Relaxed point defects in Be4SSe3 (P63mc)

Each is one defect in a periodic cell, named by the atoms that it adds and removes. Nearby atoms may have rearranged, and its site needn't be the most stable one. Unless it was free, the lattice is the bulk crystal's, which may come from another functional.

One Se vacancy (Be48S12Se35, charge -1, atomic moments summing to 0.5 μB), loosely relaxed in r2SCAN:
95
Lattice="0 0 -11.8335 0 -12.4305 0 -10.7651 -6.2152 0" pbc="T T T"
Be -7.203 -8.31 -11.767
Be -0.003 -8.299 -11.757
Be -8.906 -5.166 -11.815
Be -1.781 -5.147 -11.812
Be -3.606 -2.087 -11.726
Be -5.527 -5.28 -11.517
S -7.203 -8.273 -9.656
Se -7.104 -14.584 -9.631
S -10.762 -14.501 -9.629
S -3.6 -14.463 -9.608
Se -9.016 -11.41 -9.619
Se -5.378 -11.354 -9.632
Se -1.791 -11.351 -9.622
Se -3.636 -8.224 -9.643
Se -8.834 -5.164 -9.611
Se -1.929 -5.14 -9.586
Se -0.018 -2.091 -9.624
Be -5.532 -7 -9.156
Be -10.687 -16.516 -8.925
Be -8.993 -13.556 -8.92
Be -5.324 -13.474 -8.918
Be -1.864 -13.484 -8.909
Be -7.195 -10.264 -8.921
Be -8.921 -7.263 -8.94
Be -1.753 -7.258 -8.921
Be -6.465 -4.301 -8.946
Be -3.934 -4.011 -8.856
Be -3.604 -10.298 -8.811
Be -0.077 -4.159 -8.798
Se -5.399 -7.194 -6.778
Se -10.732 -16.561 -6.674
Se -8.958 -13.49 -6.671
Se -5.358 -13.463 -6.663
Se -1.809 -13.467 -6.661
Se -7.173 -10.329 -6.679
S -3.585 -10.338 -6.676
Se -8.959 -7.257 -6.681
Se -1.773 -7.252 -6.669
S -7.089 -4.173 -6.721
S -0.005 -4.147 -6.659
Se -3.589 -4.12 -6.63
Be -7.142 -14.62 -5.973
Be -9.024 -11.364 -5.959
Be -5.32 -11.349 -5.958
Be -1.838 -11.347 -5.959
Be -3.613 -8.318 -5.991
Be -8.843 -5.135 -5.981
Be -10.753 -14.505 -5.851
Be -10.762 -8.351 -5.95
Be -7.153 -8.25 -5.885
Be -5.427 -5.141 -5.907
Be -1.743 -5.134 -5.93
Be -3.587 -2.074 -5.818
Se -7.169 -14.547 -3.705
Se -8.991 -11.398 -3.713
Se -5.369 -11.392 -3.715
Se -1.804 -11.387 -3.713
S -7.17 -8.288 -3.731
Se -3.601 -8.298 -3.725
S -0.001 -8.29 -3.713
Se -8.938 -5.169 -3.712
Se -5.394 -5.187 -3.67
Se -1.797 -5.168 -3.675
S -3.591 -2.089 -3.675
Se -0.002 -2.095 -3.706
Be -10.753 -16.512 -2.988
Be -9.022 -13.521 -2.989
Be -5.325 -13.511 -2.981
Be -7.181 -10.292 -3.003
Be -8.907 -7.288 -3.001
Be -5.448 -7.292 -2.969
Be -1.739 -7.291 -2.984
Be -1.858 -1.077 -2.98
Be -3.589 -10.356 -2.888
Be -0.007 -4.155 -2.862
Be -3.62 -4.097 -2.903
Be -7.157 -4.171 -2.819
Se -5.373 -13.478 -0.75
Se -7.199 -10.367 -0.764
S -3.59 -10.368 -0.753
Se -8.973 -7.271 -0.767
Se -10.758 -16.577 -0.747
Se -8.976 -13.499 -0.748
Se -5.412 -7.288 -0.73
Se -1.787 -7.264 -0.747
S -7.151 -4.195 -0.675
S -0.027 -4.16 -0.729
Se -1.822 -1.061 -0.743
Se -3.671 -4.179 -0.632
Be -7.161 -14.602 -0.009
Be -9.052 -11.383 -0.023
Be -5.333 -11.362 -0.034
Be -1.853 -11.366 -0.025
Be -3.597 -8.363 -0.031
Be -0.009 -2.149 -0.026

One Se vacancy (Be48S12Se35, charge -3, atomic moments summing to 0.5 μB), loosely relaxed in r2SCAN:
95
Lattice="0 0 -11.8335 0 -12.4305 0 -10.7651 -6.2152 0" pbc="T T T"
Be -8.931 -17.582 -11.795
Be -7.179 -14.595 -11.781
Be -7.205 -8.3 -11.752
Be -1.794 -5.126 -11.816
Be -0.018 -8.288 -11.735
Be -3.614 -2.101 -11.699
Be -5.577 -5.263 -11.645
Se -7.14 -14.573 -9.614
S -3.563 -14.419 -9.593
Se -9.008 -11.401 -9.617
Se -5.387 -11.357 -9.618
Se -1.813 -11.323 -9.615
S -7.237 -8.307 -9.648
S -0.005 -8.271 -9.618
Se -3.64 -8.235 -9.637
Se -8.924 -5.167 -9.63
Se -1.843 -5.129 -9.59
Be -5.408 -4.993 -9.564
Se -0.028 -2.08 -9.612
Be -5.564 -7.063 -9.133
Be -10.698 -16.523 -8.942
Be -8.955 -13.55 -8.943
Be -5.361 -13.519 -8.932
Be -1.868 -13.447 -8.912
Be -7.208 -10.273 -8.925
Be -8.935 -7.227 -8.949
Be -1.76 -7.246 -8.925
Be -3.769 -3.993 -8.86
Be -3.619 -10.293 -8.818
Be -0.045 -4.149 -8.807
Se -10.755 -16.549 -6.668
Se -8.975 -13.477 -6.665
Se -5.379 -13.47 -6.654
Se -1.812 -13.445 -6.654
Se -7.188 -10.334 -6.669
S -3.6 -10.337 -6.67
Se -8.97 -7.24 -6.671
Se -5.417 -7.228 -6.709
Se -1.792 -7.237 -6.664
S -0.008 -4.133 -6.656
S -7.165 -4.142 -6.599
Se -3.578 -4.09 -6.606
Be -9.039 -11.366 -5.959
Be -5.333 -11.363 -5.96
Be -1.848 -11.329 -5.955
Be -10.763 -8.334 -5.952
Be -3.638 -8.317 -5.977
Be -8.845 -17.532 -5.937
Be -7.173 -14.64 -5.928
Be -7.168 -8.252 -5.867
Be -0.005 -8.277 -5.858
Be -5.474 -5.111 -5.947
Be -1.758 -5.107 -5.927
Be -3.592 -14.493 -5.811
Se -8.975 -17.605 -3.682
Se -7.185 -14.515 -3.669
S -3.602 -14.496 -3.67
Se -9.001 -11.386 -3.705
Se -5.384 -11.381 -3.705
Se -1.823 -11.38 -3.7
S -7.197 -8.287 -3.719
Se -3.597 -8.299 -3.718
S -0.01 -8.284 -3.706
Se -5.402 -5.179 -3.673
Se -1.791 -5.172 -3.678
Se -0.02 -2.09 -3.699
Be -9.036 -13.507 -2.967
Be -5.336 -13.501 -2.953
Be -1.875 -13.501 -2.963
Be -7.194 -10.282 -2.988
Be -0.006 -10.29 -2.973
Be -8.927 -7.286 -2.976
Be -5.458 -7.292 -2.981
Be -1.743 -7.287 -2.971
Be -3.604 -10.349 -2.875
Be -3.611 -4.085 -2.916
Be -0.017 -4.148 -2.854
Be -7.185 -4.157 -2.825
Se -7.207 -10.366 -0.753
Se -8.985 -7.27 -0.753
Se -5.425 -7.301 -0.772
Se -8.999 -13.488 -0.74
Se -5.38 -13.478 -0.731
Se -1.829 -13.479 -0.731
S -3.606 -10.364 -0.745
Se -0.025 -10.345 -0.747
Se -1.8 -7.256 -0.737
S -7.209 -4.164 -0.728
Se -3.649 -4.158 -0.695
S -0.028 -4.149 -0.727
Be -9.059 -11.379 -0.011
Be -5.344 -11.368 -0.014
Be -1.868 -11.353 -0.01
Be -3.621 -8.352 -0.022
Be -0.017 -2.14 -0.008

One Be vacancy (Be47S12Se36, charge -1, atomic moments summing to 0.7 μB), relaxed in r2SCAN:
95
Lattice="0 0 -11.8335 0 -12.4305 0 -10.7651 -6.2152 0" pbc="T T T"
Be -10.763 -14.502 -11.755
Be -3.591 -2.076 -11.752
Be -7.167 -8.282 -11.738
Se -8.957 -17.598 -9.623
S -10.756 -14.502 -9.625
Se -7.178 -14.504 -9.631
S -3.588 -14.494 -9.627
Se -8.978 -11.376 -9.622
Se -5.368 -11.381 -9.624
Se -1.806 -11.39 -9.624
Se -10.76 -8.299 -9.624
S -7.167 -8.276 -9.608
Se -3.575 -8.303 -9.62
Se -5.405 -5.156 -9.608
Se -1.766 -5.179 -9.634
Be -10.76 -16.507 -8.897
Be -9.025 -13.495 -8.9
Be -5.325 -13.5 -8.9
Be -7.169 -10.273 -8.894
Be -8.903 -7.277 -8.892
Be -5.417 -7.273 -8.862
Be -1.723 -7.291 -8.896
Be -3.574 -4.072 -8.893
Be -1.854 -1.075 -8.901
Be -10.762 -10.356 -8.793
Be -3.584 -10.359 -8.791
Be -7.196 -16.545 -8.735
S -7.244 -16.513 -6.687
Se -5.385 -13.48 -6.669
Se -8.998 -13.441 -6.667
S -10.762 -10.351 -6.667
S -3.586 -10.384 -6.665
Se -0.02 -10.356 -6.665
Se -7.166 -10.316 -6.659
Se -5.344 -7.267 -6.665
Se -1.775 -7.274 -6.664
Se -8.951 -7.241 -6.662
Se -3.549 -4.15 -6.71
Se -1.819 -1.07 -6.664
Be -8.875 -17.53 -5.956
Be -7.213 -14.606 -5.962
Be -3.609 -8.375 -5.955
Be -1.746 -5.155 -5.951
Be -5.325 -11.371 -5.948
Be -1.867 -11.376 -5.946
Be -9.033 -11.345 -5.94
Be -10.755 -8.353 -5.948
Be -10.763 -14.509 -5.845
Be -7.139 -8.232 -5.825
Be -3.628 -2.131 -5.841
Se -8.952 -17.597 -3.703
S -10.762 -14.506 -3.71
Se -7.181 -14.529 -3.705
Se -8.981 -11.382 -3.702
Se -5.371 -11.388 -3.706
Se -1.811 -11.398 -3.705
S -7.169 -8.278 -3.693
Se -3.588 -8.304 -3.7
Se -5.411 -5.188 -3.71
Se -1.785 -5.177 -3.706
S -3.598 -2.09 -3.706
Se -0.001 -2.089 -3.706
Be -10.755 -16.513 -2.996
Be -9.02 -13.509 -2.995
Be -5.331 -13.513 -3
Be -7.172 -10.274 -2.987
Be -8.903 -7.277 -2.992
Be -1.734 -7.293 -2.994
Be -5.432 -7.226 -2.97
Be -3.642 -4.116 -2.992
Be -1.866 -1.086 -2.991
Be -3.587 -10.354 -2.882
Be -7.124 -4.177 -2.872
Be -0.007 -4.148 -2.882
Se -8.984 -13.472 -0.753
Se -5.37 -13.477 -0.754
Se 0 -10.345 -0.754
S -7.179 -16.573 -0.728
S -10.762 -10.358 -0.747
S -3.586 -10.362 -0.746
Se -7.174 -10.342 -0.743
Se -8.952 -7.257 -0.745
Se -5.392 -7.262 -0.722
Se -1.779 -7.263 -0.747
Se -3.59 -4.13 -0.74
Se -1.806 -1.046 -0.748
Be -8.907 -17.57 -0.019
Be -7.178 -14.574 -0.025
Be -9.028 -11.358 -0.028
Be -5.32 -11.364 -0.029
Be -1.852 -11.36 -0.029
Be -10.759 -8.354 -0.03
Be -3.589 -8.357 -0.021
Be -5.445 -5.144 -0.002
Be -1.737 -5.144 -0.031

One interstitial S atom (Be48S13Se36, charge -2), loosely relaxed in r2SCAN:
97
Lattice="0 0 -11.8335 0 -12.4305 0 -10.7651 -6.2152 0" pbc="T T T"
Be -7.197 -8.256 -11.751
Be -3.575 -2.096 -11.751
Be -10.735 -14.481 -11.731
Se -8.962 -17.589 -9.605
S -10.749 -14.491 -9.59
Se -7.156 -14.512 -9.613
Se -8.97 -11.37 -9.612
Se -5.358 -11.38 -9.628
Se -1.799 -11.392 -9.635
Se -10.756 -8.323 -9.629
S -7.201 -8.277 -9.627
Se -3.593 -8.29 -9.637
Se -5.411 -5.153 -9.63
Se -1.777 -5.179 -9.602
S -3.594 -2.094 -9.626
Be -9.007 -13.491 -8.896
Be -5.303 -13.498 -8.89
Be -7.162 -10.277 -8.895
Be -8.927 -7.28 -8.89
Be -5.464 -7.274 -8.933
Be -3.592 -4.092 -8.891
Be -1.851 -1.1 -8.935
Be -7.183 -16.567 -8.772
Be -10.76 -10.373 -8.774
Be -3.578 -10.355 -8.774
Be -0.007 -10.285 -8.85
Be -1.735 -7.299 -8.85
S -7.208 -16.55 -6.654
Se -8.942 -13.451 -6.688
Se -5.336 -13.469 -6.663
S -10.762 -10.399 -6.655
S -3.591 -10.361 -6.656
Se -7.158 -10.318 -6.667
Se -9.013 -7.249 -6.663
Se -5.477 -7.227 -6.734
Se -3.607 -4.179 -6.663
Se -1.817 -1.13 -6.735
Se -0.04 -10.334 -6.613
Se -1.792 -7.299 -6.612
Be -8.966 -17.544 -5.926
Be -7.147 -14.535 -5.945
Be -1.903 -11.483 -5.872
Be -8.989 -11.348 -5.946
Be -5.298 -11.339 -5.899
Be -3.72 -8.333 -5.873
Be -1.741 -5.202 -5.925
Be -5.498 -5.148 -5.948
Be -0.034 -2.184 -5.947
Be -7.231 -8.247 -5.836
Be -3.58 -2.13 -5.833
Be -10.708 -14.467 -5.726
Se -2.015 -11.961 -3.805
Se -4.182 -8.185 -3.799
Se -9.063 -17.533 -3.699
Se -7.016 -14.485 -3.71
S -10.19 -14.171 -3.695
Se -5.358 -11.372 -3.691
Se -8.885 -11.273 -3.712
S -7.415 -8.209 -3.715
Se -1.778 -5.292 -3.698
Se -5.533 -5.144 -3.715
S -3.639 -2.313 -3.712
Se -0.045 -2.213 -3.712
S -1.7 -9.272 -3.534
Be -10.673 -16.119 -2.977
Be -5.208 -13.509 -3.008
Be -3.395 -10.253 -2.994
Be -7.132 -10.19 -3.012
Be -1.375 -7.4 -2.984
Be -9.092 -7.247 -2.988
Be -5.777 -7.195 -3.004
Be -3.647 -4.253 -2.989
Be -1.942 -1.407 -3.005
Be -7.242 -16.525 -2.885
Be -8.64 -13.283 -2.945
Be -10.749 -10.447 -2.887
Se -7.147 -10.307 -0.752
S -3.559 -10.343 -0.779
Se -10.732 -16.523 -0.739
S -7.187 -16.546 -0.738
Se -5.322 -13.464 -0.749
Se -8.901 -13.427 -0.704
S -10.746 -10.381 -0.74
Se -8.997 -7.241 -0.74
Se -5.442 -7.235 -0.744
Se -1.734 -7.246 -0.738
Se -3.592 -4.171 -0.739
Se -1.809 -1.096 -0.745
Be -5.274 -11.326 -0.053
Be -1.843 -11.344 -0.084
Be -3.571 -8.352 -0.086
Be -8.926 -17.545 -0.016
Be -7.134 -14.545 -0.013
Be -8.989 -11.331 -0.012
Be -1.719 -5.164 -0.014
Be -5.466 -5.142 -0.028
Be -0.013 -2.158 -0.029

One interstitial S atom (Be48S13Se36, charge -1, atomic moments summing to 0.7 μB), loosely relaxed in r2SCAN:
97
Lattice="0 0 -11.8335 0 -12.4305 0 -10.7651 -6.2152 0" pbc="T T T"
Be -8.882 -17.557 -11.817
Be -3.577 -2.082 -11.768
Be -10.738 -14.475 -11.732
Be -7.186 -8.262 -11.742
S -10.751 -14.487 -9.597
Se -7.156 -14.511 -9.609
Se -8.976 -11.37 -9.61
Se -5.365 -11.38 -9.627
Se -1.798 -11.382 -9.647
Se -10.746 -8.316 -9.643
S -7.184 -8.276 -9.618
Se -3.585 -8.289 -9.631
Se -8.946 -5.165 -9.589
Se -5.398 -5.159 -9.616
Se -1.774 -5.182 -9.618
S -3.592 -2.086 -9.645
Be -1.846 -1.099 -8.974
Be -10.761 -16.497 -8.87
Be -9.01 -13.487 -8.898
Be -5.303 -13.493 -8.891
Be -7.168 -10.276 -8.896
Be -8.912 -7.281 -8.889
Be -5.449 -7.277 -8.914
Be -1.727 -7.292 -8.862
Be -3.582 -4.083 -8.9
Be -7.17 -16.564 -8.768
Be -3.589 -10.345 -8.8
Be 0.001 -4.15 -8.784
Se -1.803 -1.134 -6.775
Se -5.338 -13.457 -6.652
Se -8.943 -13.449 -6.681
Se -7.171 -10.32 -6.667
S -3.603 -10.335 -6.681
Se -8.985 -7.246 -6.658
Se -5.434 -7.238 -6.695
Se -3.599 -4.163 -6.667
S -0.001 -4.167 -6.658
S -7.193 -16.552 -6.646
Se -0.024 -10.337 -6.626
Se -1.777 -7.284 -6.617
Be -1.897 -11.458 -6.037
Be -0.012 -2.167 -5.957
Be -8.941 -17.552 -5.928
Be -7.149 -14.54 -5.936
Be -9.009 -11.343 -5.942
Be -5.318 -11.331 -5.909
Be -3.649 -8.327 -5.9
Be -1.741 -5.172 -5.915
Be -5.474 -5.141 -5.942
Be -10.698 -14.471 -5.773
Be -7.206 -8.258 -5.836
Be -3.574 -2.112 -5.835
Se -2.286 -11.997 -4.005
Se -9.015 -17.558 -3.692
Se -7.089 -14.473 -3.7
S -10.376 -14.209 -3.702
Se -8.937 -11.276 -3.708
Se -5.435 -11.325 -3.679
S -7.303 -8.216 -3.709
Se -3.931 -8.123 -3.721
Se -1.791 -5.264 -3.692
Se -5.49 -5.129 -3.706
S -3.625 -2.26 -3.697
Se -0.012 -2.158 -3.713
S -1.615 -9.676 -3.485
Be -5.255 -13.487 -3
Be -7.191 -10.192 -2.982
Be -1.717 -7.526 -3.035
Be -9.006 -7.251 -2.974
Be -5.661 -7.18 -2.976
Be -3.62 -4.211 -2.981
Be -1.887 -1.348 -2.963
Be -7.214 -16.523 -2.869
Be -10.528 -16.158 -2.887
Be -8.776 -13.298 -2.942
Be -3.553 -10.243 -2.916
Be -0.016 -4.204 -2.884
Se -5.338 -13.46 -0.754
S -3.583 -10.351 -0.763
Se -1.761 -7.284 -0.768
Se -1.793 -1.056 -0.756
Se -10.685 -16.528 -0.691
S -7.166 -16.548 -0.731
Se -8.926 -13.426 -0.71
S -10.76 -10.373 -0.745
Se -7.166 -10.309 -0.739
Se -8.97 -7.239 -0.737
Se -5.423 -7.233 -0.735
Se -3.582 -4.155 -0.741
Be -1.831 -11.33 -0.078
Be -3.58 -8.349 -0.053
Be -7.143 -14.545 -0.01
Be -9.008 -11.328 -0.008
Be -5.303 -11.34 -0.036
Be -10.759 -8.369 -0.037
Be -1.727 -5.178 -0.034
Be -5.445 -5.134 -0.015

One interstitial Se atom (Be48S12Se37, charge -2), loosely relaxed in r2SCAN:
97
Lattice="0 0 -11.8335 0 -12.4305 0 -10.7651 -6.2152 0" pbc="T T T"
Be -3.626 -14.49 -11.764
Be -7.142 -8.276 -11.765
Be -0.001 -8.324 -11.748
Se -8.978 -11.378 -9.669
Se -1.79 -5.161 -9.669
Se -0.001 -2.093 -9.652
Se -7.188 -14.508 -9.626
S -3.606 -14.476 -9.641
Se -5.349 -11.371 -9.638
Se -1.812 -11.395 -9.605
S -7.161 -8.261 -9.642
Se -3.579 -8.293 -9.624
S 0 -8.293 -9.613
Se -8.954 -5.181 -9.605
Se -5.417 -5.155 -9.637
Be -7.159 -10.269 -8.951
Be -9.038 -13.485 -8.877
Be -5.337 -13.482 -8.909
Be 0 -10.294 -8.874
Be -8.909 -7.297 -8.903
Be -5.429 -7.266 -8.909
Be -1.728 -7.269 -8.878
Be -3.607 -4.052 -8.947
Be -1.858 -1.081 -8.903
Be -7.188 -16.562 -8.782
Be -3.578 -10.347 -8.782
Be -0.002 -4.146 -8.796
S -7.212 -16.543 -6.665
Se -8.99 -13.411 -6.65
Se -5.404 -13.417 -6.683
Se -7.111 -10.273 -6.746
S -3.555 -10.328 -6.664
Se 0 -10.314 -6.662
Se -8.95 -7.265 -6.675
Se -5.363 -7.203 -6.683
Se -1.776 -7.198 -6.651
Se -3.655 -4.057 -6.742
S 0 -4.124 -6.674
Se -1.816 -1.048 -6.675
Be -8.944 -17.583 -5.956
Be -1.822 -11.366 -5.956
Be -5.304 -11.296 -5.962
Be -5.464 -5.081 -5.963
Be -7.223 -14.522 -5.947
Be -3.644 -14.454 -5.852
Be -8.943 -11.23 -5.884
Be -3.544 -8.306 -5.947
Be -1.821 -5.017 -5.883
Be -0.002 -2.148 -5.927
Be -7.123 -8.241 -5.849
Be -0.001 -8.169 -5.605
Se -8.589 -10.862 -3.792
Se 0.001 -6.369 -3.803
Se -2.181 -4.655 -3.788
Se -7.271 -14.465 -3.714
S -3.782 -14.317 -3.731
Se -1.861 -11.527 -3.716
Se -5.289 -11.276 -3.727
Se -3.495 -8.251 -3.713
S -6.982 -8.104 -3.729
Se -8.904 -5.319 -3.716
Se -5.479 -5.057 -3.728
Se -0.005 -2.07 -3.712
S 0.001 -9.006 -3.591
Be -0.003 -4.272 -3.054
Be -9.291 -13.867 -2.983
Be -5.455 -13.351 -2.999
Be -6.904 -10.017 -3.002
Be -1.475 -7.649 -2.984
Be -8.832 -7.372 -3.02
Be -5.308 -7.132 -3
Be -3.864 -3.799 -3.001
Be -1.935 -1.151 -3.02
Be -10.764 -17.03 -2.888
Be -7.252 -16.545 -2.897
Be -3.514 -10.33 -2.897
S -7.208 -16.575 -0.75
Se -9.006 -13.513 -0.769
Se -5.41 -13.443 -0.755
S -3.559 -10.359 -0.751
Se -7.123 -10.308 -0.764
Se -8.939 -7.3 -0.763
Se -1.759 -7.299 -0.77
Se -5.356 -7.228 -0.757
S -0.002 -4.176 -0.838
Se -3.645 -4.092 -0.762
Se -1.829 -1.083 -0.762
Se 0 -10.458 -0.677
Be -9.033 -11.361 -0.12
Be -1.735 -5.147 -0.121
Be -0.002 -2.197 -0.077
Be -7.21 -14.568 -0.033
Be -1.864 -11.411 -0.001
Be -5.309 -11.335 -0.036
Be -3.557 -8.352 -0.032
Be -8.903 -5.197 -0.001
Be -5.459 -5.12 -0.035

One interstitial Se atom (Be48S12Se37, charge -1, atomic moments summing to 0.7 μB), loosely relaxed in r2SCAN:
97
Lattice="0 0 -11.8335 0 -12.4305 0 -10.7651 -6.2152 0" pbc="T T T"
Be -7.179 -14.597 -11.83
Be -7.161 -8.28 -11.786
Be -3.619 -14.491 -11.749
Be -0.011 -8.318 -11.744
Se -8.98 -11.383 -9.668
Se -5.339 -11.391 -9.668
S -7.164 -8.263 -9.665
Se -7.172 -14.524 -9.605
S -3.599 -14.492 -9.627
Se -1.816 -11.393 -9.621
Se -3.575 -8.295 -9.627
S -0.006 -8.298 -9.61
Se -8.954 -5.184 -9.618
Se -5.41 -5.166 -9.624
Se -1.797 -5.172 -9.641
Se -0.003 -2.082 -9.631
Be -7.135 -10.271 -9.007
Be -9.031 -13.501 -8.896
Be -5.326 -13.494 -8.902
Be -0.002 -10.306 -8.908
Be -8.905 -7.3 -8.898
Be -5.432 -7.279 -8.909
Be -1.726 -7.281 -8.872
Be -3.604 -4.064 -8.922
Be -1.862 -1.075 -8.903
Be -3.582 -10.35 -8.797
Be -7.184 -4.148 -8.779
Be -0.015 -4.144 -8.814
Se -7.076 -10.292 -6.819
Se -10.763 -16.594 -6.69
S -7.204 -16.566 -6.658
Se -8.992 -13.453 -6.658
Se -5.391 -13.45 -6.672
S -3.561 -10.339 -6.672
Se -8.952 -7.292 -6.658
Se -5.368 -7.224 -6.677
Se -3.627 -4.097 -6.703
S -0.027 -4.141 -6.697
Se -1.819 -1.055 -6.675
Se -1.753 -7.241 -6.627
Be -8.946 -11.266 -6.068
Be -1.851 -11.378 -5.955
Be -5.3 -11.326 -5.978
Be -5.461 -5.111 -5.954
Be -7.208 -14.551 -5.949
Be -3.625 -14.481 -5.85
Be -3.563 -8.326 -5.935
Be -8.925 -5.178 -5.947
Be -1.79 -5.097 -5.9
Be -0.017 -2.161 -5.922
Be -10.752 -14.563 -5.778
Be -7.13 -8.279 -5.838
Se -8.647 -10.532 -4.085
Se -7.23 -14.493 -3.709
S -3.716 -14.411 -3.723
Se -1.878 -11.471 -3.72
Se -5.305 -11.333 -3.733
S -0.059 -8.772 -3.696
Se -3.516 -8.244 -3.707
S -6.998 -8.121 -3.698
Se -8.957 -5.266 -3.71
Se -5.486 -5.095 -3.718
Se -2.155 -4.949 -3.717
Se -0.102 -2.041 -3.687
Se -10.333 -12.343 -3.599
Be -1.959 -13.519 -2.989
Be -5.4 -13.426 -2.988
Be -6.927 -10.095 -2.988
Be -8.878 -7.349 -3.012
Be -5.323 -7.159 -2.982
Be -1.574 -7.21 -3.035
Be -3.821 -3.908 -2.977
Be -7.245 -16.569 -2.882
Be -9.18 -13.917 -2.887
Be -0.047 -10.615 -2.948
Be -3.543 -10.312 -2.895
Be -0.183 -4.15 -2.897
Se -5.398 -13.463 -0.753
Se -7.161 -10.339 -0.78
S -3.574 -10.344 -0.759
Se -8.957 -7.285 -0.767
Se -1.753 -7.253 -0.774
S -0.02 -4.132 -0.764
Se -8.974 -13.552 -0.705
Se -1.838 -13.488 -0.746
Se -0.013 -10.413 -0.717
Se -5.366 -7.236 -0.747
S -7.199 -4.157 -0.744
Se -3.637 -4.101 -0.741
Be -9.049 -11.38 -0.1
Be -5.311 -11.347 -0.057
Be -1.75 -5.141 -0.06
Be -1.873 -11.383 -0.017
Be -3.557 -8.336 -0.041
Be -8.917 -5.18 -0.018
Be -5.458 -5.134 -0.019
Be -0.012 -2.148 -0.037

One interstitial Be atom (Be49S12Se36, charge +2), relaxed in r2SCAN:
97
Lattice="0 0 -11.8335 0 -12.4305 0 -10.7651 -6.2152 0" pbc="T T T"
Be -7.171 -8.293 -11.752
Be -0.001 -8.304 -11.751
Be -3.596 -2.077 -11.752
Se -7.177 -14.532 -9.625
Se -8.96 -11.411 -9.613
Se -5.367 -11.395 -9.626
Se -1.812 -11.396 -9.628
S -7.172 -8.293 -9.627
Se -3.589 -8.316 -9.625
S -0.002 -8.304 -9.626
Se -8.956 -5.179 -9.627
Se -5.399 -5.18 -9.628
Se -1.806 -5.196 -9.612
S -3.595 -2.079 -9.627
Se -0.001 -2.068 -9.61
Be 0 -4.155 -9.023
Be -9.032 -13.54 -8.917
Be -5.331 -13.508 -8.911
Be -1.879 -13.499 -8.916
Be -7.154 -10.286 -8.917
Be -0.001 -10.31 -8.912
Be -8.888 -7.283 -8.916
Be -5.436 -7.293 -8.911
Be -1.735 -7.324 -8.915
Be -3.612 -4.071 -8.916
Be -3.589 -10.37 -8.798
Be -7.177 -4.156 -8.797
Se -8.985 -13.51 -6.672
Se -5.378 -13.482 -6.67
Se -1.829 -13.472 -6.67
S -3.59 -10.371 -6.664
Se -0.001 -10.361 -6.671
Se -7.156 -10.342 -6.671
Se -8.938 -7.256 -6.67
Se -5.39 -7.267 -6.67
Se -1.781 -7.296 -6.67
S -7.178 -4.155 -6.663
S -0.001 -4.153 -6.675
Se -3.611 -4.127 -6.67
Be -8.933 -11.427 -6.038
Be -1.836 -5.213 -6.036
Be -0.001 -2.041 -6.041
Be -8.91 -17.567 -5.943
Be -7.165 -14.593 -5.943
Be -5.308 -11.377 -5.943
Be -1.857 -11.352 -5.943
Be -3.603 -8.378 -5.944
Be -5.46 -5.161 -5.944
Be -3.609 -14.5 -5.841
Be -7.159 -8.285 -5.841
Be 0 -8.319 -5.839
Be -10.759 -10.374 -4.669
Se -7.19 -14.524 -3.706
S -3.615 -14.498 -3.713
Se -9.003 -11.385 -3.696
Se -5.379 -11.389 -3.706
Se -1.809 -11.411 -3.707
S -7.15 -8.281 -3.713
Se -3.577 -8.308 -3.707
S -0.001 -8.329 -3.71
Se -8.957 -5.196 -3.706
Se -5.387 -5.174 -3.708
Se -1.764 -5.171 -3.697
Se 0 -2.119 -3.697
Be -9.057 -13.594 -2.966
Be -5.351 -13.497 -2.969
Be -1.937 -13.495 -2.965
Be 0 -10.334 -2.969
Be -7.119 -10.238 -2.968
Be -1.71 -7.376 -2.967
Be -8.829 -7.28 -2.966
Be -5.414 -7.281 -2.968
Be -3.647 -4.024 -2.967
Be -3.587 -10.371 -2.864
Be -7.178 -4.157 -2.864
Be -0.003 -4.15 -2.591
Se -8.985 -13.49 -0.751
Se -7.174 -10.352 -0.753
Se -8.955 -7.269 -0.75
Se -1.781 -7.274 -0.752
Se -3.592 -4.136 -0.752
Se -5.374 -13.483 -0.747
S -3.589 -10.37 -0.747
Se 0 -10.357 -0.746
Se -5.393 -7.269 -0.745
S -7.178 -4.155 -0.746
Se -1.811 -1.054 -0.75
S -0.001 -4.154 -0.608
Be -7.171 -14.589 -0.026
Be -8.986 -11.396 -0.006
Be -5.315 -11.372 -0.026
Be -1.857 -11.361 -0.027
Be -3.595 -8.374 -0.026
Be -5.452 -5.157 -0.027
Be -1.781 -5.181 -0.006
Be -8.91 -5.146 -0.027
Be -0.001 -2.1 -0.004
